Relaxed surfaces of SiN10S2Mg19 (P63/mmc)

Miller indices refer to the conventional cell with roughly a = 6.5 Å, c = 24.5 Å. A slab's termination, or an adsorbate's site, needn't be the most stable one. Unless it was free, the lattice is the bulk crystal's, which may come from another functional.

A (10-10) slab (76 Mg, 40 N, 8 S and 4 Si atoms), relaxed in r2SCAN with the first 52 atoms held:
128
Lattice="6.4575 0 0 0 24.5714 0 0 0 27.3688" pbc="T T F"
Mg 1.911 13.774 11.649
Mg 4.547 13.774 11.649
Mg 1.911 23.083 11.649
Mg 4.547 23.083 11.649
N 1.627 2.74 11.813
N 4.83 2.74 11.813
N 1.627 9.546 11.813
N 4.83 9.546 11.813
Mg 1.422 18.429 11.931
Mg 5.035 18.429 11.931
Mg 3.229 1.488 12.41
Mg 3.229 10.797 12.41
N 3.229 15.025 12.738
N 3.229 21.832 12.738
Mg 0 1.789 12.752
Si 0 6.143 12.752
Mg 0 10.497 12.752
S 0 12.901 12.752
N 0 16.916 12.752
N 0 19.941 12.752
S 0 23.956 12.752
Mg 3.229 6.143 12.974
Mg 1.516 3.846 13.628
Mg 4.941 3.846 13.628
Mg 1.516 8.44 13.628
Mg 4.941 8.44 13.628
Mg 1.712 16.132 13.741
Mg 4.745 16.132 13.741
Mg 1.712 20.725 13.741
Mg 4.745 20.725 13.741
Mg 0 18.429 14.395
S 3.229 0.615 14.616
N 0 2.74 14.631
N 3.229 4.63 14.616
N 3.229 7.656 14.616
N 0 9.546 14.631
S 3.229 11.671 14.616
Mg 3.229 14.075 14.616
Si 3.229 18.429 14.616
Mg 3.229 22.782 14.616
Mg 0 13.774 14.959
Mg 0 23.083 14.959
Mg 1.806 6.143 15.438
Mg 4.651 6.143 15.438
N 1.602 15.025 15.556
N 4.856 15.025 15.556
N 1.602 21.832 15.556
N 4.856 21.832 15.556
Mg 1.318 1.488 15.72
Mg 5.14 1.488 15.72
Mg 1.318 10.797 15.72
Mg 5.14 10.797 15.72
Si 3.229 6.143 7.442
Mg 0 6.143 7.575
Mg 1.791 3.845 8.184
Mg 4.667 3.845 8.184
Mg 1.791 8.441 8.184
Mg 4.667 8.441 8.184
S 0 0.67 8.667
S 0 11.616 8.667
N 0 4.617 9.049
N 0 7.669 9.049
N 3.229 2.778 9.1
N 3.229 9.508 9.1
Mg 0 14.013 9.123
Mg 0 22.844 9.123
Mg 3.229 13.87 9.366
Mg 3.229 22.987 9.366
Mg 1.887 1.439 10.028
Mg 4.571 1.439 10.028
Mg 1.428 6.143 10.002
Mg 5.029 6.143 10.002
Mg 1.887 10.847 10.028
Mg 4.571 10.847 10.028
N 1.596 14.969 9.982
N 4.861 14.969 9.982
N 1.596 21.888 9.982
N 4.861 21.888 9.982
Mg 3.229 16.281 10.648
Mg 3.229 20.576 10.648
N 3.229 12.297 10.818
N 3.229 24.56 10.818
Mg 3.229 3.851 10.924
Mg 3.229 8.435 10.924
Mg 0 15.923 10.863
Mg 0 20.934 10.863
Mg 0 3.802 11.01
N 3.229 6.143 10.972
Mg 0 8.484 11.01
N 3.229 18.429 10.986
N 0 6.143 16.383
Mg 0 16.136 16.445
Mg 3.229 16.088 16.358
N 0 18.429 16.397
Mg 0 20.721 16.445
Mg 3.229 20.769 16.358
Mg 3.229 3.638 16.506
Mg 3.229 8.648 16.506
N 0 0.012 16.551
N 0 12.274 16.551
Mg 0 3.995 16.721
Mg 0 8.29 16.721
Mg 1.342 13.725 17.341
Mg 5.116 13.725 17.341
Mg 1.342 23.132 17.341
Mg 5.116 23.132 17.341
N 1.632 2.684 17.387
N 4.825 2.684 17.387
N 1.632 9.602 17.387
N 4.825 9.602 17.387
Mg 1.801 18.429 17.366
Mg 4.657 18.429 17.366
Mg 0 1.585 18.003
Mg 0 10.701 18.003
Mg 3.229 1.728 18.245
Mg 3.229 10.558 18.245
N 0 15.064 18.268
N 3.229 16.903 18.32
N 3.229 19.954 18.32
N 0 21.793 18.268
S 3.229 12.956 18.702
S 3.229 23.901 18.702
Mg 1.438 16.131 19.185
Mg 5.02 16.131 19.185
Mg 1.438 20.726 19.185
Mg 5.02 20.726 19.185
Mg 3.229 18.429 19.794
Si 0 18.429 19.927

A (0001) slab (38 Mg, 20 N, 4 S and 2 Si atoms), relaxed in r2SCAN with the first 38 atoms held:
64
Lattice="6.4575 0 0 -3.2287 5.5924 0 0 0 37.3786" pbc="T T F"
N 0 0 11.79
S 0 3.728 12.405
Mg 0 1.522 13.278
Mg -1.911 4.832 13.278
Mg 1.911 4.832 13.278
Mg 3.229 1.864 13.579
N 1.602 0.925 14.53
N 4.856 0.925 14.53
N 3.229 3.743 14.53
Mg 3.229 0.113 15.636
Mg 1.712 2.74 15.636
Mg 4.745 2.74 15.636
Mg 0 0 15.677
N 0 3.728 16.42
N 0 0 17.933
Si 3.229 1.864 17.933
Mg 0 2.086 17.933
Mg -1.422 4.549 17.933
Mg 1.422 4.549 17.933
N 0 3.728 19.446
Mg 0 0 20.189
Mg 3.229 0.113 20.23
Mg 1.712 2.74 20.23
Mg 4.745 2.74 20.23
N 1.602 0.925 21.336
N 4.856 0.925 21.336
N 3.229 3.743 21.336
Mg 3.229 1.864 22.287
Mg 0 1.522 22.587
Mg -1.911 4.832 22.587
Mg 1.911 4.832 22.587
S 0 3.728 23.461
N 0 0 24.076
S 3.229 1.864 24.691
Mg 1.318 0.761 25.564
Mg 5.14 0.761 25.564
Mg 3.229 4.071 25.564
Mg 0 3.728 25.865
N 3.229 1.864 7.453
Mg 0 0 8.04
Mg 3.229 0.022 8.013
Mg 1.634 2.785 8.013
Mg 4.824 2.785 8.013
N 0 1.86 9.023
N -1.618 4.662 9.023
N 1.618 4.662 9.023
Mg 0 3.728 9.981
Mg 1.338 0.773 10.322
Mg 5.119 0.773 10.322
Mg 3.229 4.047 10.322
S 3.229 1.864 11.22
N 0 1.862 26.801
N -1.617 4.662 26.801
N 1.617 4.662 26.801
Mg 0 0 27.868
Mg -1.496 2.864 28.008
Mg 1.496 2.864 28.008
Mg 0 5.456 28.008
N 3.229 1.864 28.998
N 0 0 29.855
Mg 1.662 0.96 30.334
Mg 4.796 0.96 30.334
Si 0 3.728 30.347
Mg 3.229 3.673 30.334

A (10-11) slab (76 Mg, 40 N, 8 S and 4 Si atoms), relaxed in r2SCAN with the first 50 atoms held:
128
Lattice="6.4575 0 0 3.2287 25.1998 0 0 0 26.7255" pbc="T T F"
S 3.229 22.945 11.113
Mg 6.457 25.072 11.246
Mg 3.229 6.948 11.296
Mg 6.457 6.963 11.415
Mg 4.941 19.575 11.36
Mg 7.974 19.575 11.36
Mg 3.229 17.191 11.488
Mg 6.457 0.09 11.647
Si 6.457 17.142 11.704
N 4.83 13.615 11.865
N 8.085 13.615 11.865
N 3.229 10.738 12.158
N 1.627 7.862 12.452
N 4.83 7.862 12.452
Si 6.457 4.335 12.613
Mg 6.457 21.387 12.67
Mg 3.229 4.286 12.829
Mg 6.457 14.514 12.902
Mg 1.516 1.901 12.957
Mg 4.941 1.901 12.957
Mg 3.229 14.528 13.021
Mg 3.229 21.604 13.071
Mg 1.911 12.021 13.231
Mg 4.547 12.021 13.231
S 6.457 23.731 13.204
Mg 3.229 8.949 13.312
N 4.83 20.251 13.375
N 8.085 20.251 13.375
N 3.229 16.728 13.522
Mg 6.457 8.58 13.579
N 6.457 0.6 13.69
Mg 6.457 18.993 13.921
Mg 1.516 6.38 13.976
Mg 4.941 6.38 13.976
Mg 3.229 18.928 14.022
N 3.229 2.446 14.095
S 6.457 10.924 14.113
Mg 5.035 16.497 14.539
Mg 7.88 16.497 14.539
Mg 4.547 24.338 14.473
Mg 8.368 24.338 14.473
N 3.229 12.999 14.57
N 3.229 5.396 14.766
N 3.229 22.718 14.885
N 6.457 14.839 15.004
Mg 1.806 3.739 15.231
Mg 4.651 3.739 15.231
N 6.457 7.236 15.2
Mg 4.547 21.098 15.297
Mg 8.368 21.098 15.297
Si 3.229 5.527 7.435
Mg 3.229 22.594 7.441
S 3.229 25.03 7.422
Mg 6.457 5.488 7.544
Mg 1.796 3.118 7.628
Mg 4.662 3.118 7.628
Mg 6.457 22.647 7.616
N 4.831 21.48 8.084
N 8.084 21.48 8.084
N 3.229 1.873 8.293
N 6.457 3.661 8.644
Mg 1.775 7.623 8.664
Mg 4.682 7.623 8.664
Mg 3.229 20.361 8.726
Mg 6.457 20.212 8.835
Mg 1.887 0.357 8.891
Mg 4.57 0.357 8.891
N 6.457 6.631 9.325
N 6.457 14.458 9.31
Mg 4.684 17.515 9.309
Mg 8.231 17.515 9.309
N 6.457 23.99 9.336
N 3.229 8.422 9.804
N 3.229 16.109 9.756
N 6.457 18.291 9.843
Mg 1.44 4.942 9.89
Mg 5.018 4.942 9.89
S 6.457 10.466 9.899
Mg 5.167 22.435 9.915
Mg 7.748 22.435 9.915
N 3.229 18.97 10.238
Mg 3.229 2.497 10.316
Mg 4.838 14.963 10.259
Mg 8.077 14.963 10.259
Mg 6.457 2.431 10.382
Mg 6.457 12.859 10.579
N 6.457 21.045 10.737
N 1.622 1.207 10.931
N 4.835 1.207 10.931
N 3.229 4.722 10.871
Mg 1.881 9.486 11.025
Mg 4.576 9.486 11.025
Mg 3.229 12.518 11.033
Mg 3.229 1.051 15.743
S 3.229 9.27 15.715
N 6.457 17.781 15.664
Mg 4.762 13.851 15.775
Mg 8.153 13.851 15.775
Mg 6.457 1.332 16.011
N 3.229 19.595 16.006
N 6.457 3.497 16.17
Mg 3.229 11.628 16.16
N 4.861 25.098 16.369
N 8.054 25.098 16.369
Mg 1.295 8.116 16.534
Mg 5.162 8.116 16.534
Mg 6.457 11.189 16.506
Mg 4.69 18.418 16.703
Mg 8.225 18.418 16.703
Mg 3.229 23.884 16.704
Mg 3.229 5.867 16.832
S 6.457 21.494 16.821
Mg 6.457 15.997 16.906
Mg 6.457 5.429 17.038
Mg 6.457 23.951 16.954
Si 3.229 15.948 17.123
N 1.622 12.269 17.368
N 4.835 12.269 17.368
N 6.457 9.428 17.742
N 1.624 6.608 17.918
N 4.833 6.608 17.918
Mg 3.229 13.476 18.235
Mg 6.457 13.249 18.362
Mg 1.543 10.544 18.613
Mg 4.915 10.544 18.613
Mg 6.457 7.532 18.787
Mg 3.229 7.29 18.977
S 3.229 9.505 19.963

A (10-12) slab (114 Mg, 60 N, 12 S and 6 Si atoms), relaxed in r2SCAN:
192
Lattice="6.4575 0 0 0 26.9973 0 0 0 29.5896" pbc="T T F"
S 0 9.006 7.303
N 0 13.033 7.477
Mg 3.229 21.53 7.489
Mg 0 21.55 7.681
N 1.628 20.314 7.893
N 4.83 20.314 7.893
S 3.229 23.92 7.968
Mg 3.229 5.139 8.26
Mg 1.821 16.161 8.298
Mg 4.637 16.161 8.298
Mg 0 18.918 8.327
Mg 3.229 19.071 8.267
Mg 0 4.963 8.359
Mg 0 11.239 8.353
N 3.229 14.656 8.427
Mg 1.679 7.853 8.466
Mg 4.778 7.853 8.466
Mg 1.625 13.396 8.467
Mg 4.832 13.396 8.467
Mg 3.229 10.796 8.74
N 0 16.848 8.8
Mg 1.438 0.045 8.887
Mg 5.02 0.045 8.887
Si 0 2.403 9.06
Mg 3.229 2.322 9.254
N 0 25.707 9.292
N 1.608 5.974 9.417
N 4.85 5.974 9.417
N 3.229 8.818 9.505
N 3.229 17.401 9.461
Mg 1.352 24.12 9.518
Mg 5.106 24.12 9.518
N 0 22.496 9.623
N 1.66 11.672 9.783
N 4.797 11.672 9.783
Mg 1.299 20.852 9.887
Mg 5.158 20.852 9.887
N 3.229 0.328 10.003
Si 0 15.463 10.303
Mg 3.229 6.885 10.407
Mg 3.229 15.282 10.43
N 0 19.334 10.417
Mg 1.459 17.785 10.644
Mg 4.998 17.785 10.644
Mg 1.545 4.165 10.723
Mg 4.912 4.165 10.723
Mg 0 6.41 10.709
Mg 0 12.467 10.833
Mg 1.894 9.932 10.862
Mg 4.563 9.932 10.862
Mg 3.229 12.398 11.105
S 3.229 21.097 11.212
N 3.229 3.05 11.368
Mg 3.229 25.798 11.447
Mg 0 25.896 11.401
Mg 1.801 1.355 11.491
Mg 4.657 1.355 11.491
S 0 8.655 11.547
Mg 0 23.165 11.642
N 1.61 24.502 11.718
N 4.848 24.502 11.718
N 0 4.8 12.044
N 3.229 14.403 12.241
Mg 3.229 23.251 12.186
N 0 0.955 12.426
N 3.229 10.558 12.369
Mg 0 19.263 12.437
S 3.229 6.709 12.788
N 1.632 17.97 12.809
N 4.826 17.97 12.809
Mg 3.229 19.336 12.789
Mg 0 16.636 13.004
N 0 12.34 13.085
Mg 3.229 16.543 13.148
Mg 1.48 13.967 13.193
Mg 4.978 13.967 13.193
Mg 0 2.987 13.308
S 0 21.498 13.359
Mg 3.229 2.958 13.474
Mg 1.327 5.478 13.543
Mg 5.13 5.478 13.543
Mg 3.229 8.932 13.707
Mg 1.692 11.16 13.712
Mg 4.766 11.16 13.712
Mg 0 8.498 13.934
Mg 1.694 24.705 13.85
Mg 4.763 24.705 13.85
Si 3.229 0.192 14.066
Mg 0 0.09 14.275
N 3.229 23.321 14.286
N 0 15.041 14.441
N 1.597 3.676 14.632
N 4.86 3.676 14.632
Mg 1.916 21.717 14.733
Mg 4.541 21.717 14.733
N 0 6.548 14.795
N 3.229 20.047 14.795
Mg 1.916 18.377 14.857
Mg 4.541 18.377 14.857
N 1.597 9.421 14.958
N 4.86 9.421 14.958
N 0 25.052 15.149
Mg 0 13.007 15.315
N 3.229 16.773 15.303
Si 3.229 12.904 15.524
Mg 0 4.598 15.656
Mg 1.694 15.389 15.739
Mg 4.763 15.389 15.739
Mg 1.692 1.937 15.878
Mg 4.766 1.937 15.878
Mg 3.229 4.164 15.882
Mg 1.327 7.618 16.046
Mg 5.13 7.618 16.046
Mg 3.229 10.138 16.116
S 0 18.595 16.231
Mg 0 10.109 16.282
Mg 3.229 23.551 16.441
Mg 1.48 26.126 16.396
Mg 4.978 26.126 16.396
N 0 0.757 16.505
Mg 0 23.457 16.586
S 3.229 6.387 16.801
Mg 3.229 20.758 16.801
N 1.632 22.124 16.781
N 4.826 22.124 16.781
N 3.229 2.538 17.221
N 0 12.141 17.164
Mg 0 20.831 17.153
N 3.229 25.69 17.348
Mg 3.229 16.843 17.404
N 0 8.296 17.545
N 1.61 15.591 17.872
N 4.848 15.591 17.872
Mg 0 16.929 17.947
S 0 4.441 18.042
Mg 1.801 11.741 18.099
Mg 4.657 11.741 18.099
Mg 3.229 14.295 18.142
N 3.229 10.046 18.221
Mg 0 14.198 18.188
S 3.229 18.996 18.378
Mg 3.229 0.699 18.484
Mg 1.894 3.164 18.728
Mg 4.563 3.164 18.728
Mg 0 0.629 18.757
Mg 0 6.686 18.881
Mg 1.545 8.931 18.867
Mg 4.912 8.931 18.867
Mg 1.459 22.308 18.946
Mg 4.998 22.308 18.946
Mg 3.229 6.211 19.182
N 0 20.76 19.173
Mg 3.229 24.812 19.159
Si 0 24.63 19.287
N 3.229 12.768 19.587
Mg 1.299 19.242 19.702
Mg 5.158 19.242 19.702
N 1.66 1.424 19.806
N 4.797 1.424 19.806
N 0 17.597 19.967
N 3.229 4.279 20.084
Mg 1.352 15.974 20.071
Mg 5.106 15.974 20.071
N 3.229 22.693 20.128
N 1.608 7.122 20.173
N 4.85 7.122 20.173
Mg 3.229 10.774 20.335
N 0 14.386 20.298
Si 0 10.693 20.53
Mg 1.438 13.051 20.703
Mg 5.02 13.051 20.703
Mg 3.229 2.3 20.85
N 0 23.245 20.79
Mg 1.679 5.244 21.124
Mg 4.778 5.244 21.124
Mg 1.625 26.697 21.122
Mg 4.832 26.697 21.122
Mg 0 1.857 21.237
Mg 0 8.133 21.23
N 3.229 25.437 21.162
Mg 3.229 7.957 21.33
Mg 3.229 21.022 21.323
Mg 0 21.175 21.263
Mg 1.821 23.933 21.292
Mg 4.637 23.933 21.292
S 3.229 16.173 21.622
N 1.628 19.78 21.697
N 4.83 19.78 21.697
Mg 0 18.544 21.909
N 0 0.064 22.113
Mg 3.229 18.563 22.1
S 0 4.09 22.287

A (0001) slab (114 Mg, 60 N, 12 S and 6 Si atoms), relaxed in r2SCAN with the first 114 atoms held:
192
Lattice="11.1847 0 0 -5.5924 9.6862 0 0 0 37.3786" pbc="T T F"
N 0 0 11.79
N 5.592 3.229 11.79
N 0 6.457 11.79
S 7.456 0 12.405
S 1.864 3.229 12.405
S -3.728 6.457 12.405
Mg 9.663 0 13.278
Mg 0.761 1.318 13.278
Mg 6.353 1.911 13.278
Mg 4.071 3.229 13.278
Mg 6.353 4.547 13.278
Mg 0.761 5.14 13.278
Mg -1.522 6.457 13.278
Mg 0.761 7.775 13.278
Mg -4.832 8.368 13.278
Mg 3.728 0 13.579
Mg -1.864 3.229 13.579
Mg 3.728 6.457 13.579
N 1.849 0 14.53
N -0.925 1.602 14.53
N 4.668 1.627 14.53
N 7.442 3.229 14.53
N 4.668 4.83 14.53
N -0.925 4.856 14.53
N 1.849 6.457 14.53
N -0.925 8.059 14.53
N 4.668 8.085 14.53
Mg 5.479 0 15.636
Mg 2.853 1.516 15.636
Mg 8.445 1.712 15.636
Mg -0.113 3.229 15.636
Mg -2.74 4.745 15.636
Mg 2.853 4.941 15.636
Mg 5.479 6.457 15.636
Mg 2.853 7.974 15.636
Mg -2.74 8.17 15.636
Mg 0 0 15.677
Mg 5.592 3.229 15.677
Mg 0 6.457 15.677
N 7.456 0 16.42
N 1.864 3.229 16.42
N -3.728 6.457 16.42
N 0 0 17.933
Si 3.728 0 17.933
Mg 9.099 0 17.933
Mg 6.635 1.422 17.933
Mg 1.043 1.806 17.933
Si -1.864 3.229 17.933
Mg 3.507 3.229 17.933
N 5.592 3.229 17.933
Mg 1.043 4.651 17.933
Mg 6.635 5.035 17.933
Mg -2.086 6.457 17.933
N 0 6.457 17.933
Si 3.728 6.457 17.933
Mg -4.549 7.88 17.933
Mg 1.043 8.264 17.933
N 7.456 0 19.446
N 1.864 3.229 19.446
N -3.728 6.457 19.446
Mg 0 0 20.189
Mg 5.479 0 20.23
Mg 2.853 1.516 20.23
Mg 8.445 1.712 20.23
Mg -0.113 3.229 20.23
Mg 5.592 3.229 20.189
Mg -2.74 4.745 20.23
Mg 2.853 4.941 20.23
Mg 0 6.457 20.189
Mg 5.479 6.457 20.23
Mg 2.853 7.974 20.23
Mg -2.74 8.17 20.23
N 1.849 0 21.336
N -0.925 1.602 21.336
N 4.668 1.627 21.336
N 7.442 3.229 21.336
N 4.668 4.83 21.336
N -0.925 4.856 21.336
N 1.849 6.457 21.336
N -0.925 8.059 21.336
N 4.668 8.085 21.336
Mg 3.728 0 22.287
Mg -1.864 3.229 22.287
Mg 3.728 6.457 22.287
Mg 9.663 0 22.587
Mg 0.761 1.318 22.587
Mg 6.353 1.911 22.587
Mg 4.071 3.229 22.587
Mg 6.353 4.547 22.587
Mg 0.761 5.14 22.587
Mg -1.522 6.457 22.587
Mg 0.761 7.775 22.587
Mg -4.832 8.368 22.587
S 7.456 0 23.461
S 1.864 3.229 23.461
S -3.728 6.457 23.461
N 0 0 24.076
N 5.592 3.229 24.076
N 0 6.457 24.076
S 3.728 0 24.691
S -1.864 3.229 24.691
S 3.728 6.457 24.691
Mg 1.522 0 25.564
Mg -0.761 1.318 25.564
Mg 4.832 1.911 25.564
Mg 7.114 3.229 25.564
Mg 4.832 4.547 25.564
Mg -0.761 5.14 25.564
Mg 1.522 6.457 25.564
Mg -0.761 7.775 25.564
Mg 4.832 8.368 25.564
Mg 7.456 0 25.865
Mg 1.864 3.229 25.865
Mg -3.728 6.457 25.865
N 3.729 0 7.477
N -1.864 3.228 7.476
N 3.728 6.458 7.476
Mg -0.001 0 8.032
Mg 5.579 0 8
Mg 2.804 1.601 8.003
Mg 8.395 1.626 8
Mg -0.015 3.229 8.003
Mg 5.593 3.228 8.032
Mg -2.788 4.829 8.004
Mg 2.804 4.856 8.002
Mg 0.001 6.458 8.032
Mg 5.577 6.457 8.003
Mg -2.788 8.086 8.004
Mg 2.803 8.06 8
N 9.325 0 9.025
N 0.93 1.611 9.025
N 6.522 1.618 9.025
N 3.733 3.229 9.025
N 0.93 4.847 9.025
N 6.522 4.839 9.025
N -1.86 6.458 9.025
N -4.662 8.076 9.025
N 0.93 8.068 9.025
Mg 7.457 0 9.975
Mg 1.864 3.229 9.975
Mg -3.728 6.457 9.975
Mg 1.548 0 10.312
Mg -0.775 1.341 10.312
Mg 4.818 1.887 10.312
Mg 7.141 3.228 10.312
Mg 4.818 4.569 10.312
Mg -0.774 5.117 10.312
Mg 1.549 6.458 10.312
Mg -0.774 7.799 10.312
Mg 4.817 8.345 10.312
S 3.728 0 11.231
S -1.864 3.229 11.231
S 3.729 6.457 11.231
N 0.923 1.607 26.822
N 6.542 1.635 26.815
N 3.725 3.243 26.822
N 0.91 4.859 26.806
N 6.527 4.86 26.846
N -1.861 6.45 26.773
N -4.643 8.066 26.82
N 0.906 8.069 26.816
N 3.739 9.656 26.817
Mg 0.104 3.23 27.947
Mg 5.606 3.267 27.902
Mg -0.081 6.469 27.867
Mg -2.771 7.973 27.947
Mg -5.561 9.633 27.9
Mg 5.718 0.072 27.981
Mg 8.38 1.462 28.001
Mg 2.695 1.728 28.014
Mg 2.692 4.765 27.954
Mg 5.667 6.48 27.985
Mg 2.683 8.154 27.962
Mg -2.834 4.943 28.054
N 3.764 0.121 28.972
N 9.373 3.108 28.997
N 3.722 6.469 28.999
N 5.621 3.371 29.92
N -0.465 6.504 29.895
N 5.707 9.47 29.918
Mg -0.582 1.609 30.33
Mg 4.469 1.769 30.309
Mg 7.537 2.939 30.35
Si 1.782 3.413 30.33
Mg 4.246 4.769 30.302
Mg 4.19 8.233 30.312
Si 1.827 9.631 30.324
Mg -0.806 4.512 30.393
Mg 1.6 6.396 30.366
Si -2.41 6.541 30.394
Mg -0.637 8.497 30.402
Mg -3.539 9.213 30.352
